Relaxed crystal structures

Pd15InBi4 (P4/mmm), relaxed in r2SCAN:
{"group": "P4/mmm", "cell": {"a": 4.09, "c": 20.296}, "sites": [["Pd", "1a", 0, 0, 0], ["Pd", "2e", 0, 0.5, 0.5], ["Pd", "2g", 0, 0, 0.1994], ["Pd", "2g", 0, 0, 0.3993], ["Pd", "4i", 0, 0.5, 0.096], ["Pd", "4i", 0, 0.5, 0.2982], ["In", "1c", 0.5, 0.5, 0], ["Bi", "2h", 0.5, 0.5, 0.194], ["Bi", "2h", 0.5, 0.5, 0.3983]]}

Pd30In2Bi8P (P4/mmm), no spin, relaxed in r2SCAN:
{"group": "P4/mmm", "cell": {"a": 5.85, "c": 20.523}, "sites": [["Pd", "1a", 0, 0, 0], ["Pd", "1c", 0.5, 0.5, 0], ["Pd", "4k", 0.2695, 0.2695, 0.5], ["Pd", "2g", 0, 0, 0.1929], ["Pd", "2h", 0.5, 0.5, 0.1924], ["Pd", "2g", 0, 0, 0.3852], ["Pd", "2h", 0.5, 0.5, 0.3863], ["Pd", "8r", 0.2499, 0.2499, 0.0934], ["Pd", "8r", 0.2507, 0.2507, 0.2884], ["In", "2f", 0, 0.5, 0], ["Bi", "4i", 0, 0.5, 0.1899], ["Bi", "4i", 0, 0.5, 0.3905], ["P", "1b", 0, 0, 0.5]]}

Pd30In2Bi8O (P4/mmm), no spin, relaxed in r2SCAN:
{"group": "P4/mmm", "cell": {"a": 5.808, "c": 20.477}, "sites": [["Pd", "1a", 0, 0, 0], ["Pd", "1c", 0.5, 0.5, 0], ["Pd", "4k", 0.2675, 0.2675, 0.5], ["Pd", "2g", 0, 0, 0.1955], ["Pd", "2h", 0.5, 0.5, 0.195], ["Pd", "2g", 0, 0, 0.387], ["Pd", "2h", 0.5, 0.5, 0.3912], ["Pd", "8r", 0.2499, 0.2499, 0.0947], ["Pd", "8r", 0.2509, 0.2509, 0.2927], ["In", "2f", 0, 0.5, 0], ["Bi", "4i", 0, 0.5, 0.1922], ["Bi", "4i", 0, 0.5, 0.3957], ["O", "1b", 0, 0, 0.5]]}

Pd15InBi4 (P4/mmm), relaxed in MS2:
{"group": "P4/mmm", "cell": {"a": 4.046, "c": 20.209}, "sites": [["Pd", "1a", 0, 0, 0], ["Pd", "2e", 0, 0.5, 0.5], ["Pd", "2g", 0, 0, 0.1993], ["Pd", "2g", 0, 0, 0.3992], ["Pd", "4i", 0, 0.5, 0.0965], ["Pd", "4i", 0, 0.5, 0.298], ["In", "1c", 0.5, 0.5, 0], ["Bi", "2h", 0.5, 0.5, 0.1944], ["Bi", "2h", 0.5, 0.5, 0.3985]]}
